Relaxed structures from a DFT study of these cases:
- Ge on In's site with added H near the interface of amorphous HfO2 on amorphous In3GaZn2O8
- Ge on In's site near the interface of amorphous HfO2 on amorphous In3GaZn2O8

They can include metastable forms and reference structures, such as a clean host or a free molecule. Learned potentials proposed many of the starting structures, and made any amorphous part.

A periodic cell (Ga10GeHf40In29O160Zn20, charge -1), relaxed in r2SCAN:
260
Lattice="11 0 0 0 11 0 0 0 26.6804" pbc="T T T"
O 4.353 5.746 0.328
In 1.724 9.253 0.255
O 5.071 0.006 0.499
Ga 0.835 4.089 0.738
O 3.474 8.267 0.72
O 10.503 5.4 0.909
In 9.618 1.841 0.951
Zn 5.092 1.867 1.087
O 0.399 7.792 1.119
O 7.011 5.3 1.428
Zn 6.9 7.386 1.417
O 7.405 9.675 1.482
O 8.846 7.35 1.569
In 9.605 9.397 1.789
O 0.595 2.612 1.908
O 0.696 10.221 1.885
In 1.887 0.956 1.982
O 1.945 5.071 1.953
In 4.869 9.516 1.957
In 3.659 6.517 2.108
Zn 7.226 0.417 2.332
In 8.889 5.271 2.348
O 3.59 2.145 2.419
Ga 0.73 6.461 2.4
O 9.238 0.413 2.479
O 6.452 2.284 2.5
Zn 5.936 4.122 2.468
O 9.157 3.204 2.749
O 5.387 7.615 2.749
O 3.127 10.409 2.923
Zn 3.039 3.8 3.25
O 2.109 7.352 3.286
O 4.603 5.029 3.457
O 5.77 10.717 3.55
O 10.498 5.951 3.659
In 1.518 9.261 3.686
Zn 4.215 0.844 3.869
O 10.254 9.095 3.876
Zn 7.771 2.465 3.973
In 0.006 3.349 3.991
O 7.885 5.627 4.237
O 0.71 1.247 4.266
In 9.944 0.126 4.526
O 1.861 3.962 4.72
In 5.771 6.599 4.666
In 9.236 7.386 4.676
O 7.283 8.123 4.834
O 8.001 0.71 4.928
In 6.634 9.959 5.332
O 3.506 1.313 5.538
O 9.775 3.633 5.62
O 3.828 6.952 5.617
O 7.045 3.119 5.673
O 1.833 9.373 5.734
Ga 8.091 4.666 5.863
In 2.584 5.298 6.148
In 1.553 1.064 6.261
O 6.331 5.557 6.376
O 4.753 9.714 6.351
O 10.638 0.032 6.523
Ga 3.335 8.499 6.484
O 9.864 7.964 6.558
Zn 5.501 3.605 6.844
Ga 4.28 0.41 6.982
In 7.645 1.451 6.959
Zn 0.321 9.157 6.997
O 7.49 10.374 7.193
O 0.907 5.59 7.269
O 5.589 1.599 7.428
O 3.827 4.259 7.388
O 8.823 5.295 7.458
In 10.61 3.966 7.663
O 2.743 0.241 7.948
O 0.878 2.225 7.931
Ga 9.156 7.032 7.939
O 9.095 2.347 8.073
Zn 6.336 6.076 8.207
O 2.742 8.075 8.169
In 10.324 0.598 8.577
O 6.287 4.151 8.838
O 7.536 7.547 8.753
Zn 1.464 6.666 8.885
O 0.487 9.773 8.854
In 7.068 9.687 9.084
O 10.434 7.022 9.265
Zn 2.127 1.876 9.414
Zn 5.458 1.358 9.465
In 4.202 4.466 9.471
In 2.619 9.671 9.56
O 5.077 10.415 9.552
O 7.328 1.293 9.73
O 9.066 10.069 9.735
In 8.024 3.406 9.762
O 10.062 4.239 9.791
O 3.979 2.431 9.882
O 2.343 5.273 9.873
O 5.181 6.532 9.905
Ga 10.514 8.817 10.271
O 10.483 1.221 10.533
O 1.283 8.089 10.736
O 2.379 0.343 10.8
Ga 9.839 5.909 10.764
In 7.055 7.103 10.992
O 8.02 5.282 11.152
Ge 3.934 7.073 11.239
O 6.765 9.136 11.185
In 8.572 0.61 11.272
O 1.69 2.899 11.279
O 9.198 7.665 11.331
O 3.8 8.896 11.367
Ga 5.217 10.116 11.51
In 10.655 3.053 11.64
O 8.544 2.733 11.786
Zn 0.792 0.369 11.875
In 2.076 4.916 11.927
In 3.564 1.929 11.958
O 4.056 4.083 12.076
O 10.771 9.716 12.12
O 5.439 0.882 12.214
O 10.908 5.26 12.156
O 5.437 6.797 12.552
In 1.274 8.272 12.812
Zn 8.119 4.257 12.917
In 9.102 8.822 13.106
O 8.056 10.749 13.056
O 10.795 1.471 13.175
Ga 5.014 5.093 13.225
O 2.617 0.977 13.6
O 2.109 6.411 13.551
O 5.174 9.847 13.639
O 6.437 4.112 13.773
O 1.201 3.866 13.927
O 10.626 7.534 13.952
Zn 5.851 8.061 14.036
O 7.702 7.741 14.1
Hf 6.344 0.412 14.202
O 9.278 4.637 14.408
Hf 0.13 5.615 14.389
Zn 3.372 10.351 14.364
Zn 9.757 0.701 14.696
Hf 1.17 2.033 14.673
O 2.253 8.752 14.671
O 4.348 5.323 14.961
O 5.216 1.951 15.071
O 8.051 0.425 15.421
Hf 3.089 6.934 15.396
O 0.444 10.905 15.397
Zn 8.375 6.735 15.54
O 10.421 2.404 15.701
Hf 5.85 3.916 15.745
O 4.851 7.976 15.692
O 1.555 5.76 16.019
O 2.458 2.391 16.225
O 5.801 10.756 16.157
O 6.987 5.47 16.35
O 10.06 5.975 16.278
O 3.088 10.739 16.313
O 7.506 2.825 16.369
Hf 9.282 3.896 16.401
Hf 1.348 9.741 16.673
Hf 4.323 1.243 16.816
O 7.633 7.949 17.049
Hf 5.796 8.941 17.194
Hf 7.783 0.943 17.328
O 4.682 3.426 17.317
O 2.479 7.83 17.32
O 10.786 8.304 17.401
O 0.1 4.096 17.637
Hf 0.628 6.436 17.716
O 9.472 10.695 17.671
Hf 1.983 3.334 17.901
O 8.618 4.654 18.21
O 5.923 1.289 18.298
O 9.211 2.069 18.3
Hf 7.085 6.029 18.322
Hf 9.022 8.823 18.335
O 5.289 7.39 18.425
O 4.48 9.898 18.537
O 7.21 10.045 18.518
O 1.275 10.671 18.487
O 3.35 1.918 18.669
O 2.178 5.159 18.783
O 0.883 2.133 19.137
Hf 10.468 0.564 19.245
O 5.973 4.832 19.328
Hf 5.224 3.019 19.417
Hf 10.02 3.674 19.445
Hf 3.584 8.147 19.351
O 10.664 5.868 19.535
O 8.338 7.194 19.489
O 1.46 7.709 19.751
O 9.991 9.49 20.014
Hf 5.893 10.714 20.031
Hf 2.49 0.68 20.069
O 6.808 2.444 20.492
O 4.503 1.047 20.717
O 9.81 1.937 20.735
O 8.691 4.514 20.74
Hf 1.512 5.771 20.668
O 3.611 6.607 20.681
O 2.713 9.705 20.727
O 5.096 9.055 20.923
O 0.636 0.184 21.015
O 4.284 3.704 21.135
O 0.462 3.992 21.063
Hf 9.282 6.357 21.146
Hf 0.696 9.078 21.193
O 7.33 10.682 21.383
O 2.293 1.933 21.705
O 0.087 6.984 21.906
Hf 7.468 3.481 21.985
Hf 0.312 2.144 22.084
O 8.016 7.629 22.09
Hf 4.394 5.499 22.214
O 6.407 5.211 22.383
Hf 4.138 2.153 22.636
O 2.255 5.633 22.557
Hf 3.905 9.136 22.577
Hf 8.201 9.543 22.659
O 1.958 8.565 22.822
O 10.216 9.409 22.802
O 4.186 0.034 23.106
O 8.854 5.389 23.093
O 6.176 2.363 23.25
O 8.881 2.627 23.277
O 4.804 7.373 23.283
O 4.032 4.057 23.624
O 0.605 0.673 23.73
O 0.427 3.249 23.82
Hf 7.252 6.603 23.802
Hf 1.343 6.875 23.832
O 8.612 10.938 24.246
O 7.269 8.667 24.264
O 3.205 1.839 24.547
Hf 9.72 4.211 24.537
Hf 7.517 1.717 24.677
Hf 10.498 10.257 24.692
O 6.128 0.198 24.912
O 10.925 5.911 24.911
O 3.738 9.204 24.858
O 5.754 5.791 24.997
O 2.798 6.313 25.062
O 0.575 8.51 25.239
Hf 4.121 0.126 25.25
Hf 1.171 1.898 25.272
O 8.046 3.518 25.497
O 8.391 6.285 25.497
Hf 3.868 4.317 25.596
Hf 4.485 7.387 25.589
Hf 7.27 9.91 26.083
O 10.838 0.577 26.203
O 10.598 3.133 26.202
O 9.279 9.164 26.219
O 5.295 3.14 26.347
O 2.174 3.512 26.279
Zn 6.76 4.694 26.307
Hf 10.02 7.12 26.355
O 2.384 0.316 26.504
O 7.928 0.971 26.63
O 6.043 8.294 26.557

A periodic cell (Ga10GeHf40In29O160Zn20, charge +1), relaxed in r2SCAN:
260
Lattice="11 0 0 0 11 0 0 0 26.6804" pbc="T T T"
O 4.345 5.729 0.334
In 1.727 9.252 0.268
O 5.048 0.009 0.538
Ga 0.853 4.074 0.748
O 3.472 8.255 0.747
In 9.636 1.829 0.947
O 10.529 5.394 0.925
Zn 5.032 1.881 1.07
O 0.405 7.786 1.141
O 6.993 5.304 1.434
Zn 6.915 7.404 1.433
O 7.431 9.627 1.479
O 8.865 7.334 1.633
In 9.637 9.385 1.798
O 0.578 2.616 1.925
O 0.727 10.2 1.938
In 1.877 0.95 2.021
O 1.942 5.024 2.029
In 4.854 9.501 1.973
In 3.66 6.493 2.11
Zn 7.22 0.425 2.186
In 8.879 5.249 2.322
O 3.557 2.17 2.43
Zn 5.907 4.109 2.436
Ga 0.735 6.447 2.409
O 9.244 0.399 2.479
O 6.393 2.261 2.512
O 9.129 3.191 2.768
O 5.385 7.603 2.782
O 3.142 10.411 3.002
Zn 3.019 3.794 3.349
O 2.123 7.313 3.322
O 4.595 5.009 3.482
O 5.819 10.706 3.534
O 10.525 5.872 3.677
Zn 4.303 0.887 3.807
In 1.57 9.224 3.753
Zn 7.731 2.393 3.945
O 10.302 9.088 3.915
In 10.986 3.435 3.965
O 0.716 1.312 4.241
O 7.895 5.622 4.228
In 9.987 0.144 4.504
In 5.789 6.548 4.648
In 9.249 7.368 4.644
O 1.867 3.866 4.902
O 7.287 8.067 4.938
O 8.047 0.683 4.952
In 6.679 9.947 5.301
O 3.563 1.412 5.465
O 7.052 3.071 5.664
O 9.805 3.669 5.651
Ga 8.084 4.626 5.82
O 3.885 6.864 5.774
O 1.896 9.148 5.847
In 1.579 1.383 6.183
In 2.624 5.236 6.295
O 6.283 5.44 6.342
O 4.773 9.742 6.36
O 10.746 0.102 6.511
O 9.902 7.962 6.528
Ga 3.458 8.452 6.535
Ga 4.29 0.469 6.878
Zn 5.482 3.588 6.891
In 7.658 1.442 6.95
Zn 0.299 9.215 6.954
O 7.483 10.374 7.195
O 8.768 5.353 7.416
O 5.597 1.604 7.451
O 1.008 5.566 7.519
O 3.824 4.236 7.618
In 10.533 4.016 7.676
O 2.734 0.408 7.836
O 0.876 2.348 7.928
Ga 9.077 7.111 7.885
O 9.091 2.343 8.096
Zn 6.48 6.029 8.126
O 3.126 8.088 8.461
In 10.379 0.613 8.558
O 7.491 7.6 8.718
O 0.576 9.747 8.849
O 6.357 4.133 8.869
Zn 1.19 6.614 9.104
In 7.077 9.734 9.089
O 10.262 7.047 9.278
Zn 2.13 2.064 9.386
In 2.65 10.009 9.425
Zn 5.467 1.312 9.47
O 4.933 10.409 9.573
O 7.332 1.174 9.722
In 4.393 4.415 9.669
O 5.268 6.548 9.729
O 9.125 10.064 9.705
In 8.051 3.36 9.779
O 10.05 4.285 9.797
O 4.01 2.409 9.91
Ge 3.753 7.384 10.037
O 2.797 5.875 10.197
Ga 10.489 8.812 10.278
O 10.517 1.243 10.511
O 1.159 7.888 10.705
O 2.349 0.471 10.82
Ga 9.743 5.936 10.818
O 1.709 3.097 11.113
In 6.995 7.126 11.088
O 6.697 9.168 11.111
O 7.963 5.282 11.164
O 3.663 8.724 11.165
In 8.614 0.59 11.276
O 9.127 7.692 11.385
Ga 5.13 10.056 11.521
In 10.667 3.081 11.634
O 8.547 2.717 11.761
Zn 0.783 0.376 11.916
In 3.584 1.945 11.973
O 4.11 4.143 11.99
In 2.096 4.886 12.105
O 10.901 5.277 12.144
O 10.827 9.692 12.086
O 5.412 0.86 12.189
O 5.477 6.781 12.536
In 1.311 8.24 12.762
Zn 8.084 4.221 12.922
O 10.773 1.505 13.146
O 8.078 10.735 13.051
Ga 5.06 5.152 13.206
In 9.145 8.835 13.162
O 2.226 6.449 13.459
O 5.069 9.803 13.512
O 2.573 0.999 13.559
O 6.401 4.045 13.749
O 1.2 3.859 13.886
O 10.663 7.525 13.929
Zn 5.807 8.029 13.989
Hf 6.3 0.376 14.195
O 7.691 7.845 14.161
O 9.26 4.629 14.386
Hf 0.074 5.615 14.392
Zn 3.325 10.364 14.367
O 2.239 8.75 14.625
Zn 9.704 0.719 14.689
Hf 1.133 2.011 14.71
O 4.33 5.303 14.93
O 5.203 1.92 15.052
O 7.993 0.431 15.419
Hf 3.095 6.955 15.374
O 0.414 10.921 15.355
Zn 8.325 6.754 15.556
O 10.38 2.415 15.674
Hf 5.822 3.905 15.733
O 4.852 7.958 15.67
O 1.52 5.794 15.952
O 5.699 10.677 16.058
O 2.436 2.402 16.211
O 6.98 5.448 16.338
O 10.025 5.977 16.255
O 3.022 10.755 16.29
O 7.486 2.825 16.371
Hf 9.246 3.911 16.413
Hf 1.298 9.739 16.679
Hf 4.301 1.218 16.808
O 7.617 7.926 17.073
Hf 5.785 8.922 17.186
Hf 7.793 0.964 17.34
O 4.659 3.402 17.299
O 2.443 7.847 17.274
O 10.758 8.298 17.391
O 0.099 4.1 17.61
Hf 0.624 6.435 17.696
O 9.472 10.697 17.668
Hf 1.984 3.332 17.906
O 8.615 4.662 18.215
O 5.915 1.268 18.257
O 9.217 2.082 18.288
Hf 7.072 6.024 18.324
Hf 9.006 8.823 18.347
O 5.264 7.374 18.405
O 4.471 9.896 18.51
O 7.197 10.049 18.485
O 1.256 10.669 18.477
O 3.342 1.894 18.654
O 2.171 5.171 18.752
O 0.876 2.136 19.133
Hf 10.461 0.565 19.252
O 5.963 4.811 19.313
Hf 5.221 2.999 19.409
Hf 10.032 3.681 19.446
Hf 3.583 8.147 19.362
O 10.662 5.868 19.523
O 8.322 7.188 19.498
O 1.464 7.712 19.736
O 9.986 9.487 20.014
Hf 5.883 10.697 20.021
Hf 2.485 0.673 20.072
O 6.808 2.412 20.473
O 4.5 1.03 20.707
O 9.806 1.945 20.734
O 8.694 4.504 20.745
Hf 1.514 5.774 20.66
O 3.61 6.59 20.669
O 2.703 9.704 20.727
O 5.072 9.036 20.897
O 0.627 0.182 21.014
O 4.293 3.683 21.129
O 0.472 3.99 21.054
Hf 9.279 6.351 21.148
Hf 0.691 9.072 21.194
O 7.318 10.645 21.374
O 2.295 1.921 21.708
O 0.092 6.981 21.895
Hf 7.47 3.449 21.973
Hf 0.315 2.141 22.086
O 8.015 7.618 22.099
Hf 4.4 5.483 22.204
O 6.414 5.185 22.385
O 2.259 5.627 22.549
Hf 4.141 2.137 22.639
Hf 3.901 9.124 22.581
Hf 8.198 9.531 22.668
O 1.956 8.559 22.823
O 10.212 9.403 22.806
O 4.197 0.019 23.114
O 8.865 5.384 23.104
O 6.182 2.337 23.253
O 8.874 2.613 23.288
O 4.802 7.363 23.278
O 4.035 4.042 23.615
O 0.605 0.664 23.738
O 0.431 3.239 23.822
Hf 7.259 6.58 23.804
Hf 1.35 6.862 23.83
O 7.273 8.644 24.276
O 8.605 10.92 24.275
Hf 9.724 4.194 24.54
O 3.21 1.825 24.556
Hf 7.509 1.708 24.696
Hf 10.505 10.243 24.695
O 6.127 0.18 24.946
O 10.93 5.902 24.915
O 3.732 9.19 24.869
O 5.753 5.782 25
O 2.803 6.296 25.063
Hf 4.122 0.11 25.263
Hf 1.179 1.885 25.278
O 0.584 8.496 25.252
O 8.061 3.497 25.524
O 8.394 6.272 25.522
Hf 3.872 4.306 25.586
Hf 4.484 7.374 25.59
Hf 7.288 9.871 26.075
O 10.843 0.558 26.216
O 10.613 3.124 26.208
O 9.295 9.137 26.231
O 5.309 3.135 26.338
O 2.185 3.503 26.291
Zn 6.775 4.697 26.304
Hf 10.039 7.104 26.356
O 2.385 0.311 26.526
O 6.035 8.284 26.569
O 7.915 0.951 26.677

A periodic cell (Ga10GeHf40In29O160Zn20, charge +1), relaxed in r2SCAN:
260
Lattice="11 0 0 0 11 0 0 0 26.6804" pbc="T T T"
O 4.358 5.749 0.337
In 1.726 9.252 0.255
O 5.054 0.033 0.518
Ga 0.85 4.09 0.748
O 3.479 8.271 0.733
O 10.525 5.407 0.927
In 9.639 1.843 0.954
Zn 5.066 1.898 1.077
O 0.408 7.801 1.133
O 7.018 5.319 1.436
Zn 6.915 7.405 1.418
O 7.416 9.66 1.475
O 8.862 7.355 1.591
In 9.617 9.405 1.793
In 1.908 0.963 1.947
O 0.601 2.617 1.925
O 0.706 10.232 1.9
O 1.955 5.066 1.984
In 4.874 9.522 1.951
In 3.669 6.525 2.117
Zn 7.222 0.45 2.212
O 3.579 2.179 2.422
Zn 5.925 4.138 2.445
In 8.897 5.279 2.35
Ga 0.742 6.466 2.408
O 9.235 0.419 2.485
O 6.435 2.299 2.498
O 9.161 3.215 2.777
O 5.401 7.629 2.769
O 3.138 10.429 2.933
Zn 3.033 3.821 3.288
O 2.122 7.352 3.309
O 4.614 5.037 3.481
O 5.798 10.744 3.522
O 10.521 5.942 3.678
In 1.539 9.268 3.687
Zn 4.245 0.876 3.828
O 10.272 9.108 3.899
Zn 7.754 2.442 3.951
In 0.011 3.391 3.988
O 0.687 1.294 4.298
O 7.913 5.647 4.257
In 9.955 0.137 4.526
In 5.804 6.595 4.653
In 9.265 7.398 4.684
O 1.869 3.978 4.792
O 7.31 8.116 4.913
O 8.027 0.725 4.955
In 6.654 9.979 5.283
O 3.517 1.367 5.497
O 7.083 3.131 5.674
O 9.835 3.692 5.662
O 3.86 6.933 5.669
O 1.868 9.364 5.749
Ga 8.138 4.672 5.862
In 1.561 1.13 6.234
In 2.615 5.301 6.2
O 4.771 9.745 6.336
O 6.337 5.538 6.376
Ga 3.376 8.508 6.475
O 10.675 0.019 6.556
O 9.981 7.907 6.577
Zn 5.509 3.643 6.78
Ga 4.298 0.455 6.907
In 7.65 1.462 6.961
Zn 0.373 9.176 7.018
O 7.451 10.39 7.181
O 5.587 1.648 7.421
O 3.844 4.241 7.461
O 8.854 5.306 7.483
O 1.088 5.494 7.572
In 10.608 3.962 7.692
O 2.773 0.304 7.917
O 0.875 2.231 7.938
Ga 9.229 7.025 7.96
O 9.097 2.358 8.089
Zn 6.361 6.152 8.162
O 2.832 8.106 8.203
In 10.34 0.616 8.568
O 7.604 7.541 8.754
O 6.336 4.255 8.883
O 0.531 9.707 8.95
Zn 1.535 6.747 8.983
In 7.012 9.617 9.019
O 10.51 7.082 9.345
Zn 5.453 1.327 9.422
Zn 2.135 1.896 9.392
In 4.343 4.373 9.49
In 2.745 9.785 9.489
O 5.072 10.406 9.552
O 7.304 1.36 9.736
O 8.994 10.112 9.65
In 8.032 3.419 9.777
O 10.04 4.266 9.822
O 5.188 6.82 9.796
O 3.993 2.399 9.92
Ga 10.308 8.868 10.18
O 2.965 5.62 10.369
O 10.425 1.177 10.543
O 2.368 0.364 10.786
Ga 9.794 5.907 10.804
O 1.909 7.711 10.807
Ge 3.786 7.21 10.911
In 6.969 7.099 11.045
O 1.632 2.943 11.128
O 7.959 5.299 11.182
O 6.813 9.15 11.175
In 8.485 0.617 11.267
O 9.128 7.667 11.282
O 3.855 8.953 11.354
Ga 5.284 10.116 11.544
In 10.622 3.005 11.675
Zn 0.757 0.296 11.825
O 8.522 2.733 11.816
O 10.898 9.513 11.909
In 3.571 1.837 11.976
In 2.037 4.727 12.13
O 5.506 0.873 12.217
O 10.891 5.27 12.166
O 3.981 3.908 12.252
O 4.94 6.74 12.406
In 1.295 8.188 12.8
Zn 8.06 4.26 12.933
O 10.803 1.376 13.143
In 9.065 8.746 13.079
O 8.166 10.684 13.075
Ga 4.882 5.071 13.277
O 2.151 6.36 13.501
O 2.597 0.926 13.587
O 5.189 9.825 13.61
O 6.389 4.218 13.789
O 7.571 7.503 13.841
O 1.104 3.791 13.915
O 10.59 7.529 13.918
Zn 5.744 7.996 13.943
Hf 6.329 0.404 14.251
O 9.248 4.601 14.403
Hf 0.062 5.594 14.401
Zn 3.372 10.311 14.37
O 2.256 8.713 14.615
Zn 9.713 0.638 14.669
Hf 1.129 1.926 14.717
O 4.288 5.295 15.025
O 5.203 1.934 15.063
O 8.014 0.39 15.433
Hf 3.069 6.936 15.413
O 0.425 10.871 15.375
Zn 8.252 6.689 15.471
O 4.85 7.951 15.649
O 10.367 2.351 15.674
Hf 5.818 3.898 15.765
O 1.492 5.767 15.968
O 5.73 10.722 16.122
O 2.431 2.374 16.214
O 9.997 5.969 16.248
O 3.045 10.723 16.294
O 7.482 2.804 16.356
Hf 9.259 3.869 16.41
O 6.945 5.454 16.362
Hf 1.319 9.72 16.71
Hf 4.293 1.213 16.826
O 7.638 7.96 16.962
Hf 5.785 8.915 17.175
Hf 7.783 0.942 17.35
O 4.647 3.4 17.321
O 2.446 7.829 17.276
O 10.769 8.289 17.387
O 0.086 4.081 17.605
Hf 0.594 6.413 17.698
O 9.466 10.694 17.671
Hf 1.976 3.32 17.903
O 8.606 4.641 18.201
O 5.914 1.268 18.286
O 9.199 2.072 18.294
Hf 7.067 6.009 18.33
Hf 9.004 8.814 18.318
O 5.286 7.377 18.404
O 4.469 9.886 18.51
O 7.191 10.024 18.485
O 1.256 10.665 18.486
O 3.333 1.883 18.659
O 2.153 5.158 18.748
O 0.868 2.13 19.133
Hf 10.453 0.559 19.258
O 5.962 4.808 19.321
Hf 5.215 2.995 19.429
Hf 10.017 3.675 19.448
Hf 3.595 8.145 19.384
O 10.652 5.865 19.518
O 8.32 7.194 19.466
O 1.475 7.71 19.742
O 9.988 9.476 19.996
Hf 5.872 10.689 20.017
Hf 2.478 0.677 20.087
O 6.808 2.429 20.486
O 4.499 1.034 20.71
O 9.797 1.944 20.734
O 8.681 4.518 20.732
Hf 1.511 5.771 20.659
O 3.615 6.569 20.66
O 2.7 9.708 20.731
O 5.06 9.025 20.897
O 0.618 0.182 21.017
O 4.284 3.688 21.138
O 0.46 3.992 21.052
Hf 9.274 6.36 21.142
Hf 0.685 9.07 21.192
O 7.313 10.646 21.361
O 2.287 1.927 21.713
O 0.087 6.982 21.887
Hf 7.471 3.467 21.983
Hf 0.303 2.146 22.09
O 8.009 7.628 22.083
Hf 4.395 5.49 22.219
O 6.41 5.198 22.387
O 2.253 5.633 22.548
Hf 4.14 2.147 22.645
Hf 3.892 9.133 22.591
Hf 8.196 9.54 22.661
O 1.951 8.563 22.823
O 10.209 9.406 22.798
O 4.198 0.03 23.109
O 8.866 5.392 23.088
O 6.18 2.353 23.253
O 8.882 2.624 23.283
O 4.792 7.371 23.275
O 4.032 4.052 23.627
O 0.602 0.675 23.728
O 0.429 3.253 23.821
Hf 7.261 6.592 23.801
Hf 1.349 6.867 23.834
O 7.273 8.653 24.266
O 8.607 10.932 24.259
Hf 9.721 4.214 24.543
O 3.208 1.832 24.551
Hf 7.515 1.72 24.691
Hf 10.503 10.255 24.69
O 6.132 0.192 24.928
O 10.933 5.91 24.918
O 3.732 9.203 24.862
O 5.758 5.799 24.998
O 2.803 6.307 25.065
O 0.58 8.506 25.242
Hf 4.126 0.124 25.256
Hf 1.173 1.903 25.267
O 8.054 3.516 25.51
O 8.402 6.276 25.504
Hf 3.871 4.322 25.599
Hf 4.487 7.387 25.592
Hf 7.288 9.893 26.071
O 10.84 0.578 26.202
O 10.611 3.14 26.21
O 9.292 9.158 26.221
O 5.312 3.153 26.339
O 2.187 3.504 26.293
Zn 6.775 4.709 26.309
Hf 10.034 7.119 26.361
O 2.383 0.314 26.506
O 6.039 8.303 26.561
O 7.925 0.969 26.66
